Relaxed point defects in C4Al4Si (Pnnm)

Each is one defect in a periodic cell, named by the atoms that it adds and removes. Nearby atoms may have rearranged, and its site needn't be the most stable one. Unless it was free, the lattice is the bulk crystal's, which may come from another functional.

Si in place of one Al atom (Al127C128Si33, charge +1), relaxed in r2SCAN:
288
Lattice="0 0 13.0585 -11.3775 0 6.5292 0 -21.6472 0" pbc="T T T"
Si 0 -3.424 0.001
Al -0.95 -20.676 1.638
C -0.885 -18.742 1.628
Al -2.832 -18.243 1.63
Al -0.937 -16.074 1.625
C -1.02 -13.785 1.625
Al -0.956 -11.834 1.632
C -2.846 -10.822 1.633
Si -2.847 -7.384 1.633
C -2.838 -5.481 1.632
C -0.004 -21.64 3.266
Al -3.801 -20.618 3.264
C -3.869 -18.676 3.259
Si -0.009 -18.206 3.266
Al -3.806 -16.341 3.26
C -0.014 -16.306 3.263
Al -5.682 -14.213 3.264
C -3.73 -13.729 3.261
Al -3.79 -11.793 3.264
C -5.694 -10.824 3.267
C -0.003 -10.823 3.263
Al -1.908 -9.84 3.265
C -1.966 -7.909 3.266
Al -0.018 -7.417 3.267
C -5.683 -5.327 3.264
Al -1.891 -5.286 3.265
Si -5.691 -3.425 3.266
Si -0.001 -3.426 3.264
C -1.826 -2.953 3.267
Al -1.896 -1.017 3.268
C -8.539 -21.616 4.903
C -2.848 -21.636 4.897
Al -6.621 -20.674 4.896
Al -0.946 -20.665 4.897
C -6.568 -18.739 4.895
C -0.886 -18.73 4.893
Al -2.835 -18.24 4.895
C -2.859 -16.151 4.895
Al -6.667 -16.089 4.911
Al -0.961 -16.107 4.897
Si -8.558 -14.216 4.925
Si -2.85 -14.25 4.897
C -6.726 -13.789 4.897
C -1.026 -13.774 4.894
Al -6.651 -11.838 4.896
Al -0.957 -11.832 4.898
C -2.848 -10.82 4.896
Al -4.74 -9.797 4.896
C -4.671 -7.859 4.899
Si -8.534 -7.382 4.896
Si -2.847 -7.384 4.898
C -8.527 -5.479 4.897
Al -4.735 -5.522 4.897
C -2.839 -5.482 4.897
Al -2.861 -3.392 4.898
C -4.81 -2.903 4.899
Al -4.746 -0.972 4.897
C -8.602 -16.162 4.991
C -11.367 -21.619 6.529
C -5.69 -21.641 6.529
C -0.003 -21.637 6.529
Al -9.484 -20.605 6.529
Al -3.799 -20.62 6.529
C -3.869 -18.679 6.527
C -9.551 -18.614 6.527
Si -5.69 -18.207 6.528
Si -0.004 -18.204 6.528
Si -9.488 -16.559 6.528
C -11.288 -16.316 6.529
C -5.705 -16.307 6.529
Al -3.806 -16.344 6.528
C -0.01 -16.303 6.529
Al -11.341 -14.171 6.528
Al -5.676 -14.211 6.529
C -9.42 -13.67 6.527
C -3.732 -13.724 6.527
Al -3.789 -11.788 6.528
Al -9.478 -11.747 6.529
C -5.697 -10.826 6.529
C -0.004 -10.82 6.529
Al -7.588 -9.833 6.53
Al -1.908 -9.839 6.53
C -7.654 -7.903 6.531
C -1.967 -7.908 6.531
Al -5.704 -7.418 6.53
Al -0.018 -7.419 6.53
C -11.371 -5.326 6.529
Al -7.579 -5.289 6.53
C -5.682 -5.327 6.529
Al -1.891 -5.289 6.53
Si -5.692 -3.426 6.53
Si -0.002 -3.427 6.53
C -1.827 -2.952 6.531
C -7.516 -2.947 6.531
Al -7.585 -1.011 6.529
Al -1.894 -1.015 6.529
C -8.602 -16.161 8.066
Al -6.667 -16.093 8.146
Si -8.558 -14.216 8.131
C -8.539 -21.615 8.155
C -2.848 -21.637 8.161
Al -6.621 -20.673 8.161
Al -0.946 -20.665 8.16
C -6.567 -18.738 8.16
C -0.886 -18.73 8.161
Al -8.499 -18.294 8.202
Al -2.835 -18.241 8.161
C -2.859 -16.151 8.163
Al -0.961 -16.106 8.159
Si -2.85 -14.25 8.16
C -6.726 -13.787 8.157
C -1.026 -13.774 8.159
Al -6.651 -11.837 8.162
Al -0.957 -11.832 8.16
C -8.536 -10.809 8.165
C -2.848 -10.82 8.162
Al -10.432 -9.787 8.168
Al -4.74 -9.797 8.162
C -10.36 -7.852 8.164
C -4.672 -7.859 8.164
Si -8.534 -7.382 8.163
Si -2.847 -7.384 8.162
Al -10.424 -5.525 8.162
C -8.527 -5.479 8.161
Al -4.735 -5.522 8.163
C -2.839 -5.482 8.162
Al -8.55 -3.39 8.161
Al -2.861 -3.392 8.162
C -10.498 -2.896 8.163
C -4.81 -2.903 8.163
Al -10.436 -0.965 8.16
Al -4.746 -0.972 8.162
C -5.69 -21.638 9.795
C -0.004 -21.639 9.793
Al -9.495 -20.63 9.806
Al -3.801 -20.619 9.793
C -9.563 -18.687 9.793
C -3.868 -18.676 9.794
Si -5.692 -18.209 9.795
Si -0.009 -18.206 9.791
Al -9.499 -16.333 9.772
C -5.715 -16.306 9.782
Al -3.806 -16.341 9.797
C -0.014 -16.305 9.795
Al -11.368 -14.206 9.798
Al -5.682 -14.213 9.792
C -9.416 -13.735 9.783
C -3.73 -13.729 9.793
Al -9.477 -11.793 9.791
Al -3.789 -11.793 9.793
C -5.694 -10.824 9.791
C -0.003 -10.823 9.795
Al -7.596 -9.838 9.794
Al -1.908 -9.84 9.793
C -7.655 -7.907 9.797
C -1.966 -7.909 9.796
Al -5.706 -7.419 9.795
Al -0.018 -7.417 9.793
C -11.371 -5.327 9.794
Al -7.58 -5.288 9.795
C -5.683 -5.327 9.794
Al -1.891 -5.286 9.795
Si -5.691 -3.425 9.794
Si -0.001 -3.426 9.795
C -1.826 -2.953 9.796
C -7.516 -2.947 9.795
Al -7.581 -1.01 9.798
Al -1.896 -1.017 9.79
C -8.537 -21.637 11.428
C -2.848 -21.637 11.426
Al -6.632 -20.662 11.428
Al -0.95 -20.676 11.419
C -6.575 -18.728 11.424
C -0.885 -18.742 11.425
Al -8.525 -18.242 11.424
Al -2.833 -18.243 11.426
C -8.546 -16.152 11.409
C -2.838 -16.153 11.433
Al -6.647 -16.106 11.425
Al -0.937 -16.076 11.432
Si -8.533 -14.248 11.423
Si -2.851 -14.248 11.429
C -6.712 -13.776 11.422
C -1.02 -13.784 11.428
Al -6.645 -11.834 11.426
Al -0.956 -11.834 11.425
C -8.538 -10.823 11.424
C -2.846 -10.822 11.425
Al -10.428 -9.796 11.427
Al -4.739 -9.796 11.425
C -10.36 -7.858 11.429
C -4.671 -7.859 11.428
Si -8.535 -7.384 11.428
Si -2.847 -7.384 11.427
Al -10.424 -5.523 11.427
C -8.527 -5.481 11.426
Al -4.735 -5.523 11.427
C -2.839 -5.481 11.427
Al -8.55 -3.39 11.426
Al -2.861 -3.39 11.427
C -10.5 -2.902 11.428
C -4.81 -2.902 11.428
Al -10.442 -0.972 11.43
Al -4.751 -0.971 11.428
C -5.691 -21.635 13.059
Al -9.491 -20.618 13.058
Al -3.802 -20.617 13.058
C -9.557 -18.675 13.056
C -3.868 -18.677 13.056
Si -5.693 -18.207 13.058
Si -0.049 -18.243 13.057
Al -9.489 -16.339 13.058
C -5.7 -16.303 13.058
Al -3.802 -16.346 13.058
Al -11.368 -14.212 13.057
Al -5.679 -14.209 13.058
C -9.418 -13.73 13.056
C -3.729 -13.724 13.056
Al -9.478 -11.794 13.058
Al -3.789 -11.789 13.058
C -5.693 -10.819 13.059
C -0.008 -10.812 13.058
Al -7.597 -9.842 13.059
Al -1.908 -9.838 13.059
C -7.655 -7.911 13.06
C -1.968 -7.907 13.06
Al -5.706 -7.421 13.059
Al -0.019 -7.418 13.059
C -11.372 -5.329 13.059
Al -7.58 -5.287 13.059
C -5.683 -5.329 13.059
Al -1.89 -5.288 13.059
Si -5.69 -3.426 13.059
C -7.516 -2.953 13.061
C -1.824 -2.946 13.061
Al -7.582 -1.016 13.058
Al -1.9 -1.01 13.058
C -8.537 -21.637 14.689
C -2.848 -21.637 14.691
Al -6.632 -20.662 14.688
C -6.575 -18.728 14.689
Al -8.524 -18.242 14.69
C -8.546 -16.152 14.708
C -2.838 -16.153 14.684
Al -6.647 -16.107 14.691
Si -8.534 -14.248 14.692
Si -2.851 -14.248 14.686
C -6.713 -13.776 14.69
Al -6.645 -11.834 14.69
C -8.539 -10.823 14.692
Al -10.428 -9.796 14.69
Al -4.739 -9.796 14.692
C -10.36 -7.858 14.693
C -4.671 -7.859 14.693
Si -8.535 -7.384 14.691
Al -10.424 -5.523 14.691
C -8.527 -5.481 14.691
Al -4.735 -5.523 14.691
Al -8.55 -3.39 14.692
Al -2.86 -3.39 14.691
C -10.5 -2.902 14.692
C -4.81 -2.902 14.693
Al -10.441 -0.972 14.687
Al -4.751 -0.971 14.69
C -5.69 -21.638 16.322
Al -9.495 -20.63 16.31
C -9.563 -18.687 16.318
Si -5.693 -18.208 16.321
Al -9.499 -16.337 16.343
C -5.715 -16.305 16.335
Al -11.368 -14.206 16.317
C -9.416 -13.735 16.33
Al -9.477 -11.792 16.325
Al -7.596 -9.838 16.323
C -7.655 -7.907 16.324
Al -5.706 -7.419 16.324
C -11.371 -5.327 16.323
Al -7.58 -5.288 16.324
C -7.516 -2.947 16.327
Al -7.581 -1.01 16.319
Al -8.499 -18.294 17.914
Al -10.433 -9.787 17.949
C -8.536 -10.809 17.952
C -10.36 -7.852 17.957
Al -10.424 -5.525 17.956
Al -8.55 -3.39 17.957
C -10.498 -2.896 17.958
Al -10.436 -0.965 17.958

Al in place of one Si atom (Al129C128Si31, charge -1), relaxed in r2SCAN:
288
Lattice="0 0 13.0585 -11.3775 0 6.5292 0 -21.6472 0" pbc="T T T"
Si -0.002 -18.227 0
C -0.003 -10.833 0.001
Si -0.002 -3.444 0.002
Al -0.944 -20.684 1.633
C -0.883 -18.751 1.631
Al -2.832 -18.261 1.63
Al -0.959 -16.125 1.632
Si -2.852 -14.268 1.638
C -1.024 -13.795 1.63
Al -0.956 -11.858 1.633
Si -2.846 -7.401 1.633
C -2.838 -5.499 1.633
Al -3.799 -20.64 3.263
C -3.868 -18.705 3.254
Si -0.004 -18.224 3.268
Al -3.806 -16.376 3.271
C -0.013 -16.322 3.266
Al -5.69 -14.247 3.29
C -3.734 -13.745 3.267
Al -3.793 -11.814 3.268
C -0.004 -10.834 3.265
Al -1.908 -9.861 3.266
C -1.966 -7.925 3.266
Al -0.018 -7.439 3.266
C -5.683 -5.344 3.266
Al -1.891 -5.3 3.266
Si -5.69 -3.441 3.267
Si -0.002 -3.444 3.266
C -1.826 -2.974 3.267
Al -1.895 -1.033 3.266
C -0.003 -0.018 3.265
C -6.629 -18.757 4.785
Al -6.642 -20.665 4.874
Al -0.944 -20.683 4.895
C -0.869 -18.754 4.886
Al -2.81 -18.279 4.885
Al -6.638 -16.266 4.909
C -2.859 -16.175 4.904
Al -0.965 -16.123 4.897
Si -8.51 -14.273 4.898
Si -2.864 -14.275 4.913
C -6.714 -13.757 4.897
C -1.03 -13.798 4.895
Al -0.963 -11.862 4.898
Al -6.643 -11.839 4.903
C -2.848 -10.824 4.894
Al -4.738 -9.806 4.896
C -4.67 -7.866 4.899
Si -8.537 -7.399 4.898
Si -2.845 -7.399 4.898
C -8.528 -5.496 4.897
Al -4.735 -5.544 4.898
C -2.838 -5.496 4.898
Al -2.863 -3.404 4.898
C -4.811 -2.913 4.901
Al -4.753 -0.975 4.902
C -2.843 -0.022 4.892
C -5.696 -21.641 6.53
Al -9.49 -20.643 6.53
Al -3.778 -20.619 6.53
C -9.556 -18.707 6.527
C -3.763 -18.712 6.528
Al -5.707 -18.304 6.528
Si -0.005 -18.227 6.529
Al -3.816 -16.481 6.529
Al -9.483 -16.364 6.529
C -5.691 -16.275 6.53
C -0.014 -16.325 6.53
Al -5.685 -14.262 6.53
Al -11.359 -14.232 6.529
C -9.411 -13.748 6.528
C -3.73 -13.716 6.528
Al -9.471 -11.816 6.53
Al -3.795 -11.8 6.529
C -5.691 -10.803 6.53
C -0.005 -10.834 6.53
Al -1.906 -9.859 6.53
Al -7.599 -9.85 6.53
C -7.656 -7.917 6.532
C -1.967 -7.924 6.532
Al -5.706 -7.436 6.531
Al -0.017 -7.44 6.531
C -11.372 -5.346 6.53
Al -7.58 -5.302 6.531
C -5.683 -5.342 6.53
Al -1.891 -5.299 6.531
Si -5.691 -3.439 6.531
Si -0.001 -3.443 6.531
C -7.515 -2.965 6.532
C -1.826 -2.972 6.532
Al -7.579 -1.021 6.53
Al -1.895 -1.031 6.53
C -0.003 -0.014 6.53
Al -6.638 -16.274 8.149
Si -2.865 -14.275 8.145
Al -6.643 -20.664 8.184
Al -0.944 -20.683 8.163
C -0.87 -18.754 8.17
Al -8.544 -18.276 8.182
Al -2.811 -18.279 8.172
C -8.54 -16.174 8.166
C -2.86 -16.175 8.156
Al -0.966 -16.123 8.161
Si -8.509 -14.273 8.161
C -6.714 -13.754 8.158
C -1.03 -13.798 8.159
Al -0.963 -11.862 8.161
Al -6.643 -11.838 8.157
C -8.543 -10.82 8.162
C -2.848 -10.824 8.165
Al -10.428 -9.815 8.162
Al -4.738 -9.806 8.164
C -10.361 -7.872 8.165
C -4.67 -7.866 8.165
Si -8.537 -7.399 8.164
Si -2.845 -7.399 8.164
Al -10.425 -5.541 8.163
C -8.528 -5.496 8.163
Al -4.735 -5.544 8.163
C -2.838 -5.496 8.162
Al -8.55 -3.403 8.162
Al -2.863 -3.404 8.163
C -10.5 -2.922 8.164
C -4.811 -2.913 8.163
Al -10.438 -0.987 8.164
Al -4.753 -0.975 8.158
C -8.542 -0.02 8.164
C -2.843 -0.021 8.167
C -6.628 -18.755 8.27
Al -9.49 -20.637 9.795
Al -3.799 -20.64 9.797
C -9.572 -18.702 9.804
C -3.868 -18.706 9.8
Si -5.704 -18.241 9.827
Si -0.004 -18.225 9.79
Al -9.493 -16.356 9.793
Al -3.806 -16.375 9.787
C -5.701 -16.33 9.803
C -0.013 -16.321 9.793
Al -11.367 -14.232 9.795
Al -5.691 -14.248 9.767
C -9.416 -13.747 9.792
C -3.735 -13.745 9.789
Al -9.474 -11.816 9.789
Al -3.793 -11.814 9.79
C -5.69 -10.82 9.798
C -0.004 -10.834 9.795
Al -7.597 -9.857 9.797
Al -1.908 -9.861 9.795
C -7.655 -7.923 9.797
C -1.966 -7.925 9.798
Al -5.706 -7.436 9.797
Al -0.018 -7.439 9.795
C -11.372 -5.347 9.795
Al -7.58 -5.299 9.795
C -5.683 -5.344 9.794
Al -1.891 -5.3 9.795
Si -5.69 -3.441 9.794
Si -0.002 -3.444 9.795
C -7.516 -2.972 9.798
C -1.826 -2.974 9.797
Al -7.583 -1.031 9.795
Al -1.895 -1.033 9.794
C -5.69 -0.019 9.801
C -0.003 -0.017 9.795
Al -6.632 -20.682 11.43
Al -0.944 -20.684 11.425
C -0.883 -18.751 11.425
Al -8.522 -18.261 11.427
Al -2.832 -18.261 11.427
C -8.546 -16.17 11.429
C -2.856 -16.171 11.424
Al -6.648 -16.121 11.428
Al -0.959 -16.125 11.426
Si -8.537 -14.267 11.425
Si -2.853 -14.268 11.42
C -6.711 -13.798 11.42
C -1.024 -13.795 11.425
Al -6.642 -11.862 11.42
Al -0.956 -11.858 11.427
C -8.536 -10.834 11.426
C -2.848 -10.833 11.427
Al -10.43 -9.82 11.425
Al -4.739 -9.815 11.427
C -10.36 -7.877 11.429
C -4.67 -7.873 11.43
Si -8.535 -7.403 11.428
Si -2.846 -7.401 11.428
Al -10.424 -5.543 11.428
C -8.527 -5.5 11.427
Al -4.735 -5.541 11.428
C -2.838 -5.499 11.427
Al -8.551 -3.407 11.428
Al -2.862 -3.407 11.428
C -10.499 -2.92 11.429
C -4.81 -2.922 11.429
Al -10.439 -0.985 11.427
Al -4.75 -0.988 11.428
C -8.536 -0.015 11.428
C -2.846 -0.018 11.429
C -6.573 -18.753 11.453
Al -9.49 -20.635 13.059
Al -3.8 -20.637 13.059
C -9.558 -18.698 13.057
C -3.866 -18.7 13.056
Si -5.693 -18.224 13.058
Al -9.495 -16.367 13.059
Al -3.803 -16.362 13.058
C -5.699 -16.319 13.059
C -0.008 -16.325 13.059
Al -11.369 -14.232 13.058
Al -5.678 -14.231 13.058
C -9.419 -13.743 13.057
C -3.728 -13.743 13.057
Al -9.478 -11.812 13.059
Al -3.789 -11.811 13.059
C -5.692 -10.834 13.059
Al -7.593 -9.865 13.06
Al -1.906 -9.862 13.06
C -7.655 -7.929 13.061
C -1.966 -7.927 13.061
Al -5.706 -7.438 13.06
Al -0.018 -7.438 13.06
C -11.371 -5.346 13.059
Al -7.58 -5.302 13.06
C -5.684 -5.347 13.059
Al -1.891 -5.302 13.06
Si -5.69 -3.444 13.06
C -7.516 -2.972 13.062
C -1.827 -2.973 13.061
Al -7.583 -1.031 13.059
Al -1.894 -1.032 13.059
C -5.69 -0.019 13.059
C -0.005 -0.016 13.059
Al -6.632 -20.682 14.688
C -6.573 -18.752 14.662
Al -8.522 -18.261 14.69
C -8.546 -16.17 14.69
C -2.856 -16.171 14.694
Al -6.648 -16.121 14.689
Si -8.537 -14.267 14.692
C -6.711 -13.798 14.693
Al -6.642 -11.861 14.698
C -8.536 -10.834 14.692
C -2.848 -10.833 14.691
Al -10.429 -9.82 14.694
Al -4.739 -9.815 14.692
C -10.36 -7.877 14.694
C -4.671 -7.873 14.693
Si -8.535 -7.403 14.692
Al -10.424 -5.544 14.692
C -8.527 -5.5 14.691
Al -4.735 -5.541 14.692
Al -8.551 -3.406 14.692
Al -2.862 -3.407 14.692
C -10.499 -2.919 14.693
C -4.81 -2.922 14.693
Al -10.439 -0.985 14.693
Al -4.75 -0.988 14.691
C -8.536 -0.015 14.691
C -2.845 -0.018 14.689
Al -9.489 -20.636 16.324
C -9.572 -18.701 16.31
Si -5.705 -18.241 16.291
Al -9.493 -16.357 16.324
C -5.701 -16.33 16.315
Al -11.366 -14.232 16.321
C -9.416 -13.747 16.323
Al -9.474 -11.815 16.328
C -5.69 -10.82 16.321
Al -7.597 -9.858 16.323
C -7.655 -7.923 16.326
Al -5.706 -7.436 16.323
C -11.371 -5.346 16.323
Al -7.58 -5.299 16.324
C -7.516 -2.972 16.326
Al -7.583 -1.031 16.323
C -5.69 -0.019 16.317
Al -8.542 -18.275 17.935
C -8.54 -16.174 17.953
C -8.542 -10.821 17.957
Al -10.428 -9.815 17.957
C -10.361 -7.873 17.959
Al -10.425 -5.541 17.957
Al -8.55 -3.403 17.958
C -10.5 -2.922 17.958
Al -10.438 -0.988 17.956
C -8.542 -0.02 17.954
